Relaxed structures from a DFT study of an O vacancy near the interface of amorphous HfO2 on amorphous In3GaZn2O8

They can include metastable forms and reference structures, such as a clean host or a free molecule. Learned potentials proposed many of the starting structures, and made any amorphous part.

A periodic cell (Ga10Hf40In30O159Zn20), relaxed in r2SCAN:
259
Lattice="11 0 0 0 11 0 0 0 26.6804" pbc="T T T"
O 4.329 5.693 0.322
In 1.731 9.237 0.298
O 5.066 10.963 0.506
Ga 0.827 4.06 0.742
O 3.486 8.223 0.713
O 10.482 5.349 0.872
In 9.612 1.809 0.954
Zn 5.042 1.84 1.077
O 0.427 7.726 1.112
O 6.97 5.266 1.417
Zn 6.902 7.367 1.424
O 8.856 7.31 1.544
O 7.421 9.622 1.463
In 9.621 9.356 1.807
O 0.531 2.595 1.881
O 0.704 10.164 1.917
O 1.92 5.003 2.015
In 4.838 9.481 1.983
In 1.809 0.94 2.131
In 3.656 6.454 2.113
Zn 7.229 0.361 2.321
In 8.86 5.245 2.313
O 3.53 2.148 2.385
Ga 0.739 6.433 2.425
O 9.233 0.373 2.475
O 6.367 2.213 2.525
Zn 5.922 4.082 2.494
O 9.089 3.176 2.726
O 5.384 7.574 2.741
O 3.128 10.385 2.968
O 2.13 7.301 3.311
Zn 3.006 3.751 3.356
O 4.568 4.984 3.485
O 5.799 10.651 3.55
O 10.508 5.848 3.659
Zn 4.318 0.883 3.764
In 1.561 9.208 3.782
In 10.93 3.427 3.948
O 10.278 9.045 3.892
Zn 7.738 2.393 3.953
O 0.699 1.286 4.184
O 7.865 5.619 4.2
In 9.973 0.102 4.522
In 5.755 6.574 4.655
In 9.238 7.353 4.693
O 8.024 0.67 4.95
O 1.821 3.791 4.893
O 7.27 8.065 4.931
O 3.541 1.423 5.392
In 6.657 9.929 5.359
O 7.014 3.082 5.638
O 9.744 3.662 5.636
Ga 8.041 4.648 5.818
O 3.865 6.89 5.75
O 1.875 9.163 5.844
In 1.565 1.511 6.141
In 2.583 5.263 6.207
O 6.272 5.463 6.336
O 4.743 9.729 6.384
O 10.763 0.155 6.502
O 9.864 8.047 6.555
Ga 3.406 8.44 6.603
Ga 4.239 0.467 6.798
Zn 5.443 3.583 6.806
In 7.622 1.461 6.944
Zn 0.306 9.262 6.962
O 7.468 10.39 7.241
O 5.55 1.586 7.406
O 8.769 5.405 7.392
O 0.951 5.617 7.401
O 3.753 4.161 7.484
In 10.504 4.065 7.643
O 2.713 0.498 7.813
O 0.827 2.4 7.94
Ga 9.085 7.148 7.907
O 9.043 2.376 8.109
Zn 6.422 6.064 8.12
O 2.948 8.143 8.435
In 10.346 0.662 8.521
O 6.329 4.106 8.774
O 7.491 7.608 8.758
Zn 1.317 6.719 8.941
O 0.517 9.808 8.885
In 6.998 9.711 9.11
Zn 2.13 2.125 9.341
O 10.328 7.078 9.271
Zn 5.355 1.322 9.375
In 2.624 10.062 9.37
In 4.331 4.487 9.498
O 4.87 10.397 9.638
O 7.215 1.251 9.732
O 5.289 6.446 9.745
O 9.053 10.062 9.73
In 7.974 3.385 9.771
O 9.997 4.323 9.794
O 3.985 2.496 9.919
O 2.641 5.665 10.114
Ga 10.499 8.826 10.256
O 10.425 1.258 10.503
In 3.652 7.467 10.488
O 2.305 0.575 10.738
O 1.23 7.882 10.741
Ga 9.751 5.979 10.791
In 6.937 7.105 11.017
In 8.508 0.587 11.185
O 1.641 3.066 11.222
O 7.965 5.299 11.198
O 6.584 9.158 11.195
O 9.108 7.717 11.345
In 10.599 3.115 11.518
Ga 5.039 10.14 11.596
O 3.416 9.15 11.658
Zn 0.738 0.417 11.786
O 8.523 2.71 11.818
In 3.536 1.99 11.952
In 2.041 4.962 12.01
O 4.004 4.118 12.128
O 10.822 9.734 12.084
O 10.859 5.319 12.181
O 5.365 0.906 12.281
O 5.318 6.812 12.506
In 1.4 8.414 12.763
Zn 8.082 4.275 12.913
O 8.097 10.823 13.049
In 9.106 8.857 13.095
O 10.873 1.538 13.168
Ga 5.016 5.147 13.208
O 2.326 6.586 13.412
O 2.549 1.045 13.622
O 5.112 9.86 13.683
O 6.417 4.135 13.797
O 10.677 7.63 13.914
Zn 5.812 8.049 13.936
O 1.279 4.078 13.951
O 7.687 7.785 14.095
Hf 6.28 0.423 14.206
Zn 9.418 1.12 14.303
O 9.305 4.574 14.401
Hf 0.03 5.74 14.363
Zn 3.312 10.395 14.383
Hf 1.228 2.279 14.611
O 2.112 8.843 14.835
O 4.321 5.287 14.977
O 5.199 1.947 15.096
Hf 3.146 6.923 15.296
O 8.029 0.474 15.389
Zn 8.273 6.733 15.537
O 10.466 2.28 15.645
O 4.871 7.97 15.665
Hf 5.837 3.911 15.762
O 1.512 5.958 15.931
O 5.756 10.73 16.145
O 2.441 2.454 16.213
O 7.532 2.832 16.35
O 10.002 5.965 16.252
O 2.936 10.848 16.302
Hf 9.317 3.849 16.401
O 6.945 5.48 16.371
Hf 4.344 1.213 16.853
Hf 1.598 9.435 16.934
O 7.68 7.951 17.038
Hf 5.834 8.912 17.176
Hf 7.84 0.928 17.324
O 4.658 3.387 17.334
O 2.681 7.884 17.41
O 10.879 8.245 17.41
O 0.155 4.074 17.567
O 9.575 10.675 17.604
Hf 0.561 6.289 17.712
Hf 2.067 3.294 17.945
O 8.677 4.639 18.166
O 5.981 1.274 18.288
O 9.262 2.058 18.253
Hf 7.128 6.018 18.343
Hf 9.068 8.82 18.327
O 5.392 7.395 18.458
O 4.53 9.898 18.508
O 7.283 10.055 18.481
O 1.353 10.571 18.561
O 3.388 1.849 18.68
O 2.171 5.173 18.711
O 0.917 2.082 19.093
Hf 10.52 0.534 19.249
O 6.021 4.795 19.301
Hf 5.28 2.988 19.453
Hf 10.057 3.643 19.45
O 10.685 5.827 19.533
O 8.408 7.186 19.474
Hf 3.713 8.128 19.47
O 1.546 7.704 19.792
O 10.037 9.489 19.985
Hf 5.939 10.701 20.024
Hf 2.54 0.648 20.127
O 6.868 2.418 20.493
O 3.677 6.502 20.648
O 4.557 1.014 20.726
O 9.851 1.912 20.702
O 8.707 4.482 20.694
Hf 1.556 5.76 20.67
O 2.77 9.696 20.78
O 5.124 9.022 20.912
O 0.665 0.163 21.026
O 0.515 3.954 21.018
O 4.319 3.667 21.132
Hf 9.307 6.318 21.173
Hf 0.737 9.056 21.215
O 7.375 10.632 21.355
O 2.321 1.912 21.721
O 0.12 6.949 21.882
Hf 7.521 3.459 22.009
Hf 0.332 2.113 22.115
O 8.041 7.588 22.081
Hf 4.426 5.468 22.253
O 6.434 5.171 22.379
O 2.28 5.621 22.542
Hf 3.934 9.12 22.633
Hf 4.175 2.13 22.668
Hf 8.235 9.504 22.659
O 1.991 8.539 22.83
O 10.249 9.362 22.788
O 4.204 0.023 23.116
O 8.87 5.325 23.057
O 6.213 2.329 23.23
O 8.939 2.579 23.259
O 4.84 7.338 23.258
O 4.049 4.019 23.622
O 0.619 0.649 23.731
O 0.47 3.232 23.809
Hf 7.265 6.567 23.813
Hf 1.363 6.848 23.852
O 7.29 8.63 24.243
O 8.642 10.897 24.225
Hf 9.75 4.172 24.547
O 3.239 1.827 24.567
Hf 7.545 1.663 24.675
Hf 10.523 10.213 24.707
O 3.789 9.165 24.84
O 6.147 0.161 24.91
O 10.941 5.878 24.892
O 5.761 5.752 24.992
O 2.821 6.269 25.035
O 0.605 8.47 25.24
Hf 4.131 0.095 25.277
Hf 1.191 1.845 25.301
O 8.04 3.49 25.45
O 8.42 6.237 25.464
Hf 3.864 4.261 25.6
Hf 4.498 7.343 25.614
Hf 7.289 9.863 26.08
O 10.842 0.521 26.204
O 10.596 3.073 26.167
O 9.295 9.119 26.197
O 5.301 3.091 26.327
O 2.159 3.493 26.278
Zn 6.754 4.631 26.307
Hf 10.038 7.086 26.353
O 2.379 0.269 26.466
O 6.075 8.237 26.522
O 7.941 0.934 26.612

A periodic cell (Ga10Hf40In30O159Zn20, charge +2), relaxed in r2SCAN:
259
Lattice="11 0 0 0 11 0 0 0 26.6804" pbc="T T T"
O 4.346 5.708 0.344
In 1.73 9.235 0.296
O 5.071 10.983 0.541
O 3.482 8.234 0.741
Ga 0.844 4.06 0.753
O 10.514 5.368 0.918
In 9.635 1.81 0.961
Zn 5.05 1.859 1.085
O 0.413 7.758 1.143
O 6.989 5.276 1.436
Zn 6.911 7.372 1.438
O 7.432 9.62 1.486
O 8.862 7.317 1.6
In 9.63 9.367 1.811
O 0.566 2.597 1.916
O 0.714 10.179 1.943
In 1.859 0.933 2.048
O 1.935 5.01 2.026
In 4.855 9.482 1.986
In 3.656 6.471 2.123
Zn 7.221 0.393 2.254
In 8.874 5.243 2.331
O 3.552 2.149 2.412
Ga 0.734 6.432 2.423
O 9.236 0.384 2.49
O 6.39 2.24 2.53
Zn 5.915 4.097 2.478
O 9.119 3.179 2.759
O 5.385 7.582 2.773
O 3.137 10.389 2.979
Zn 3.012 3.764 3.337
O 2.123 7.298 3.326
O 4.58 4.993 3.497
O 5.809 10.679 3.551
O 10.514 5.868 3.68
Zn 4.298 0.87 3.79
In 1.568 9.21 3.764
O 10.286 9.067 3.913
Zn 7.742 2.386 3.958
In 10.961 3.413 3.959
O 0.693 1.289 4.228
O 7.886 5.625 4.224
In 9.97 0.117 4.519
In 5.764 6.571 4.663
In 9.24 7.359 4.673
O 1.84 3.828 4.872
O 7.278 8.072 4.934
O 8.03 0.67 4.967
In 6.654 9.935 5.34
O 3.525 1.391 5.427
O 9.774 3.656 5.642
O 7.04 3.075 5.654
Ga 8.065 4.638 5.824
O 3.862 6.886 5.762
O 1.873 9.173 5.832
In 1.558 1.409 6.172
In 2.598 5.252 6.214
O 6.286 5.459 6.336
O 4.745 9.714 6.371
O 10.737 0.113 6.513
O 9.877 8.004 6.545
Ga 3.398 8.439 6.609
Ga 4.242 0.441 6.833
Zn 5.463 3.575 6.816
In 7.626 1.446 6.96
Zn 0.305 9.229 6.962
O 7.46 10.374 7.228
O 5.554 1.574 7.4
O 8.78 5.373 7.407
O 0.978 5.592 7.425
O 3.779 4.168 7.488
In 10.528 4.042 7.647
O 2.71 0.43 7.835
O 0.84 2.363 7.929
Ga 9.101 7.118 7.906
O 9.065 2.35 8.101
Zn 6.431 6.045 8.121
O 2.958 8.122 8.435
In 10.348 0.63 8.535
O 7.507 7.592 8.746
O 6.339 4.078 8.774
O 0.518 9.783 8.878
Zn 1.351 6.723 8.954
In 7.004 9.694 9.097
Zn 2.125 2.086 9.347
O 10.349 7.059 9.263
Zn 5.375 1.325 9.386
In 2.628 10.003 9.424
In 4.339 4.467 9.513
O 4.906 10.399 9.606
O 7.239 1.237 9.711
O 5.31 6.42 9.735
O 9.055 10.056 9.717
In 7.994 3.374 9.763
O 10.011 4.299 9.785
O 3.981 2.476 9.905
O 2.658 5.663 10.13
Ga 10.499 8.812 10.256
O 10.432 1.243 10.505
In 3.706 7.41 10.571
O 2.296 0.561 10.736
O 1.233 7.893 10.743
Ga 9.766 5.963 10.779
In 6.958 7.088 11.018
In 8.515 0.579 11.189
O 1.642 3.055 11.208
O 7.979 5.287 11.181
O 6.588 9.133 11.167
O 9.12 7.708 11.327
In 10.603 3.099 11.532
O 3.431 9.168 11.568
Ga 5.062 10.142 11.574
Zn 0.743 0.409 11.81
O 8.521 2.703 11.799
In 3.536 1.979 11.947
In 2.039 4.94 12.021
O 4.014 4.111 12.097
O 10.81 9.727 12.082
O 10.861 5.303 12.168
O 5.371 0.905 12.252
O 5.273 6.816 12.458
In 1.36 8.386 12.775
Zn 8.08 4.263 12.91
O 8.086 10.791 13.033
In 9.086 8.839 13.088
O 10.858 1.533 13.172
Ga 5.002 5.15 13.199
O 2.349 6.586 13.382
O 2.537 1.034 13.604
O 5.099 9.852 13.642
O 6.412 4.155 13.78
O 1.273 4.064 13.941
O 10.649 7.609 13.905
Zn 5.792 8.042 13.923
O 7.661 7.718 14.03
Hf 6.269 0.417 14.209
Zn 9.419 1.124 14.334
O 9.311 4.533 14.391
Hf 0.009 5.718 14.369
Zn 3.313 10.388 14.389
Hf 1.232 2.269 14.622
O 2.105 8.838 14.803
O 4.311 5.287 14.959
O 5.19 1.944 15.076
Hf 3.136 6.925 15.295
O 8.017 0.456 15.38
Zn 8.246 6.734 15.534
O 4.864 7.97 15.649
O 10.474 2.268 15.656
Hf 5.834 3.907 15.754
O 1.492 5.957 15.914
O 5.724 10.717 16.119
O 2.448 2.467 16.212
O 9.98 5.953 16.242
O 7.527 2.819 16.333
O 2.909 10.855 16.289
Hf 9.307 3.841 16.415
O 6.937 5.471 16.373
Hf 4.333 1.216 16.848
Hf 1.582 9.437 16.944
O 7.673 7.957 17.021
Hf 5.821 8.909 17.177
Hf 7.837 0.926 17.326
O 4.673 3.38 17.328
O 2.668 7.879 17.392
O 10.868 8.24 17.404
O 0.143 4.074 17.571
O 9.566 10.674 17.609
Hf 0.551 6.285 17.71
Hf 2.052 3.293 17.953
O 8.664 4.633 18.175
O 5.975 1.267 18.28
O 9.252 2.061 18.254
Hf 7.111 6.012 18.349
Hf 9.058 8.817 18.329
O 5.379 7.388 18.45
O 4.518 9.893 18.507
O 7.269 10.049 18.473
O 1.349 10.564 18.569
O 3.383 1.851 18.68
O 2.16 5.172 18.71
O 0.909 2.077 19.098
Hf 10.51 0.532 19.258
O 6.017 4.788 19.318
Hf 5.277 2.98 19.454
Hf 10.045 3.645 19.461
O 10.677 5.83 19.536
O 8.391 7.186 19.475
Hf 3.707 8.124 19.477
O 1.546 7.706 19.794
O 10.035 9.483 19.986
Hf 5.933 10.693 20.027
Hf 2.536 0.646 20.13
O 6.863 2.403 20.497
O 4.551 1.009 20.73
O 9.843 1.914 20.71
O 8.706 4.486 20.717
Hf 1.55 5.762 20.675
O 3.671 6.495 20.655
O 2.762 9.697 20.792
O 5.112 9.015 20.915
O 0.658 0.165 21.032
O 0.514 3.952 21.023
O 4.329 3.659 21.148
Hf 9.298 6.329 21.176
Hf 0.731 9.056 21.22
O 7.366 10.623 21.362
O 2.32 1.908 21.73
O 0.116 6.952 21.888
Hf 7.507 3.449 22.01
Hf 0.332 2.114 22.112
O 8.031 7.595 22.096
Hf 4.424 5.462 22.257
O 6.435 5.171 22.398
O 2.277 5.619 22.553
Hf 3.926 9.123 22.639
Hf 4.173 2.124 22.676
Hf 8.223 9.508 22.677
O 1.982 8.54 22.846
O 10.236 9.371 22.803
O 4.219 0.019 23.136
O 8.877 5.344 23.082
O 6.212 2.326 23.254
O 8.924 2.586 23.278
O 4.824 7.344 23.278
O 4.046 4.017 23.638
O 0.62 0.648 23.742
O 0.462 3.228 23.824
Hf 7.27 6.566 23.823
Hf 1.365 6.845 23.858
O 7.286 8.627 24.272
O 8.632 10.898 24.261
O 3.231 1.813 24.581
Hf 9.747 4.177 24.553
Hf 7.54 1.675 24.698
Hf 10.523 10.22 24.71
O 6.146 0.166 24.945
O 10.943 5.882 24.918
O 3.768 9.175 24.869
O 5.763 5.763 25.008
O 2.819 6.273 25.063
Hf 4.138 0.098 25.293
Hf 1.192 1.861 25.296
O 0.601 8.475 25.259
O 8.059 3.487 25.491
O 8.415 6.243 25.502
Hf 3.873 4.279 25.613
Hf 4.498 7.352 25.617
Hf 7.297 9.859 26.091
O 10.854 0.532 26.22
O 10.611 3.094 26.2
O 9.302 9.123 26.228
O 5.314 3.112 26.349
O 2.18 3.486 26.3
Zn 6.773 4.654 26.314
Hf 10.042 7.089 26.368
O 2.393 0.286 26.529
O 6.057 8.259 26.565
O 7.938 0.938 26.66

A periodic cell (Ga10Hf40In30O159Zn20, charge +2), relaxed in HSE06:
259
Lattice="11 0 0 0 11 0 0 0 26.6804" pbc="T T T"
O 4.354 5.793 0.331
In 1.716 9.245 0.262
O 5.042 0.034 0.542
Ga 0.837 4.074 0.745
O 3.481 8.301 0.724
In 9.654 1.815 0.941
O 10.51 5.39 0.909
Zn 5.051 1.883 1.123
O 0.416 7.784 1.121
O 7.037 5.322 1.42
Zn 6.91 7.405 1.413
O 7.425 9.679 1.473
O 8.864 7.366 1.584
In 9.615 9.405 1.781
In 1.916 0.94 1.93
O 0.615 2.586 1.913
O 1.946 5.077 1.947
O 0.702 10.217 1.899
In 4.841 9.54 1.974
In 3.646 6.548 2.094
Zn 7.209 0.416 2.308
In 8.901 5.268 2.336
Zn 5.908 4.146 2.394
Ga 0.731 6.458 2.401
O 9.241 0.414 2.468
O 3.564 2.144 2.479
O 6.453 2.301 2.483
O 5.372 7.644 2.745
O 9.19 3.213 2.761
O 3.103 10.415 2.959
Zn 3.016 3.835 3.246
O 2.108 7.355 3.294
O 4.596 5.058 3.431
O 10.492 5.97 3.649
O 5.744 10.722 3.571
In 1.512 9.252 3.691
Zn 4.174 0.846 3.916
Zn 7.758 2.477 3.921
O 10.253 9.11 3.892
In 0.006 3.341 3.985
O 7.902 5.641 4.231
O 0.663 1.28 4.341
In 9.93 0.134 4.497
In 5.739 6.612 4.614
In 9.204 7.4 4.612
O 1.829 4.023 4.725
O 7.987 0.695 4.881
O 7.257 8.116 4.861
In 6.59 9.94 5.325
O 3.49 1.268 5.622
O 7.023 3.127 5.636
O 9.777 3.683 5.624
O 3.8 6.972 5.689
Ga 8.06 4.67 5.834
O 1.796 9.393 5.767
In 2.558 5.323 6.145
In 1.53 0.959 6.264
O 6.304 5.566 6.297
O 4.743 9.709 6.437
O 10.572 0.008 6.538
O 9.871 7.811 6.532
Ga 3.299 8.525 6.537
In 7.62 1.443 6.827
Zn 5.447 3.624 6.814
Zn 0.198 9.146 6.944
Ga 4.301 0.409 7.068
O 7.439 10.39 7.189
O 3.764 4.292 7.423
O 0.979 5.495 7.448
O 5.611 1.625 7.465
O 8.758 5.176 7.538
In 10.624 3.905 7.572
O 0.812 2.163 7.932
Ga 9.12 6.946 7.92
O 2.731 0.228 8.004
O 9.014 2.285 8.051
Zn 6.166 6.179 8.069
O 2.716 8.119 8.247
In 10.242 0.603 8.588
O 6.193 4.213 8.686
O 7.516 7.5 8.702
Zn 1.414 6.712 8.933
O 0.33 9.754 8.865
In 7.014 9.564 9.037
Zn 2.157 1.839 9.317
O 10.374 7.036 9.285
In 8.013 3.705 9.422
Zn 5.584 1.526 9.488
In 4.203 4.491 9.47
In 2.421 9.742 9.581
O 5.261 10.604 9.577
O 10.051 4.273 9.76
O 5.195 6.455 9.786
O 8.896 10.191 9.761
O 3.94 2.477 9.861
O 7.27 1.972 10.229
O 2.592 5.683 10.228
Ga 10.38 8.824 10.256
O 10.382 1.241 10.59
O 1.284 8.07 10.743
O 2.231 0.449 10.782
Ga 9.787 5.957 10.792
In 6.934 6.963 10.974
In 3.729 7.217 11.1
O 6.582 8.97 11.128
O 8.015 5.162 11.158
In 8.444 0.72 11.287
O 1.611 2.964 11.291
O 9.05 7.649 11.287
O 3.595 9.199 11.369
In 10.598 3.128 11.453
Ga 5.193 10.155 11.481
Zn 0.681 0.376 11.892
In 3.563 1.934 11.897
O 10.656 9.664 12
O 4.003 4.093 12.075
In 2.017 4.84 12.091
O 5.405 0.895 12.228
O 10.86 5.308 12.157
O 5.349 6.714 12.514
O 8.985 2.471 12.602
In 1.197 8.365 12.809
Zn 8.052 4.144 12.937
In 8.979 8.844 13.037
O 7.908 10.69 12.963
Ga 4.986 5.051 13.242
O 2.562 6.686 13.17
O 5.088 9.841 13.613
O 0.166 0.821 13.676
O 2.775 1.181 13.656
O 6.382 4.059 13.805
O 1.189 4.051 13.919
O 10.583 7.554 13.867
Zn 5.809 8.069 13.92
O 7.654 7.732 14.063
Hf 6.27 0.404 14.19
Zn 9.415 1.365 14.265
Zn 3.305 10.412 14.328
Hf 10.913 5.675 14.395
O 9.122 4.75 14.465
Hf 1.279 2.217 14.635
O 2.091 8.833 14.717
O 4.279 5.269 14.963
O 5.212 1.929 15.145
Hf 3.145 6.959 15.239
O 8.025 0.563 15.313
Zn 8.219 6.672 15.515
O 10.46 2.514 15.568
O 4.86 7.955 15.643
Hf 5.812 3.88 15.799
O 1.473 6.012 15.817
O 5.772 10.697 16.12
O 2.417 2.397 16.26
O 10.004 5.963 16.307
O 2.938 10.806 16.256
O 7.503 2.849 16.399
O 6.916 5.455 16.41
Hf 9.264 3.9 16.463
Hf 4.334 1.179 16.862
Hf 1.567 9.452 16.914
O 7.673 7.931 17.029
Hf 5.835 8.903 17.17
Hf 7.843 0.928 17.273
O 4.621 3.376 17.348
O 2.635 7.872 17.333
O 10.874 8.253 17.395
O 0.167 4.099 17.604
O 9.555 10.679 17.592
Hf 0.597 6.301 17.691
Hf 2.071 3.295 17.968
O 9.287 2.071 18.21
O 8.662 4.654 18.236
O 5.986 1.264 18.28
Hf 9.062 8.815 18.313
Hf 7.102 6.026 18.366
O 5.375 7.396 18.453
O 4.522 9.896 18.488
O 7.269 10.038 18.455
O 1.351 10.575 18.538
O 3.397 1.842 18.691
O 2.187 5.193 18.697
O 0.935 2.077 19.108
Hf 10.516 0.542 19.231
O 6.006 4.786 19.31
Hf 5.28 2.974 19.46
Hf 10.066 3.657 19.458
O 10.703 5.866 19.529
O 8.393 7.203 19.483
Hf 3.719 8.136 19.478
O 1.573 7.724 19.781
O 10.05 9.498 19.961
Hf 5.938 10.7 20.002
Hf 2.537 0.658 20.129
O 6.872 2.426 20.5
O 4.563 1.018 20.727
O 9.861 1.924 20.686
O 8.747 4.495 20.746
Hf 1.565 5.784 20.66
O 3.676 6.51 20.662
O 2.764 9.712 20.785
O 5.104 9.026 20.9
O 0.663 0.177 21.011
O 0.539 3.965 21.002
O 4.347 3.671 21.163
Hf 9.317 6.346 21.159
Hf 0.738 9.071 21.201
O 7.367 10.621 21.334
O 2.332 1.916 21.727
O 0.133 6.973 21.877
Hf 7.501 3.483 22.003
Hf 0.344 2.131 22.086
O 8.052 7.609 22.092
Hf 4.423 5.478 22.269
O 6.438 5.208 22.392
O 2.28 5.633 22.548
Hf 3.926 9.147 22.627
Hf 4.184 2.141 22.674
Hf 8.231 9.523 22.654
O 1.986 8.559 22.832
O 10.244 9.391 22.783
O 4.241 0.038 23.131
O 8.883 5.374 23.082
O 6.22 2.35 23.255
O 8.921 2.618 23.263
O 4.819 7.375 23.272
O 0.621 0.674 23.715
O 4.058 4.032 23.655
O 0.449 3.245 23.809
Hf 7.283 6.593 23.809
Hf 1.368 6.867 23.839
O 8.641 10.913 24.228
O 7.303 8.652 24.256
Hf 9.741 4.21 24.544
O 3.229 1.816 24.57
Hf 7.567 1.694 24.671
Hf 10.531 10.246 24.681
O 3.763 9.206 24.849
O 10.95 5.909 24.912
O 6.157 0.2 24.953
O 5.769 5.805 24.997
O 2.83 6.309 25.05
O 0.603 8.503 25.238
Hf 4.148 0.119 25.282
Hf 1.192 1.898 25.259
O 8.053 3.509 25.466
O 8.427 6.26 25.489
Hf 3.86 4.349 25.622
Hf 4.511 7.399 25.598
Hf 7.319 9.896 26.075
O 10.869 0.566 26.182
O 10.611 3.119 26.201
O 9.317 9.155 26.216
O 2.176 3.508 26.284
Zn 6.783 4.69 26.297
O 5.269 3.215 26.446
Hf 10.042 7.11 26.363
O 2.392 0.296 26.515
O 6.064 8.31 26.544
O 7.983 0.96 26.613
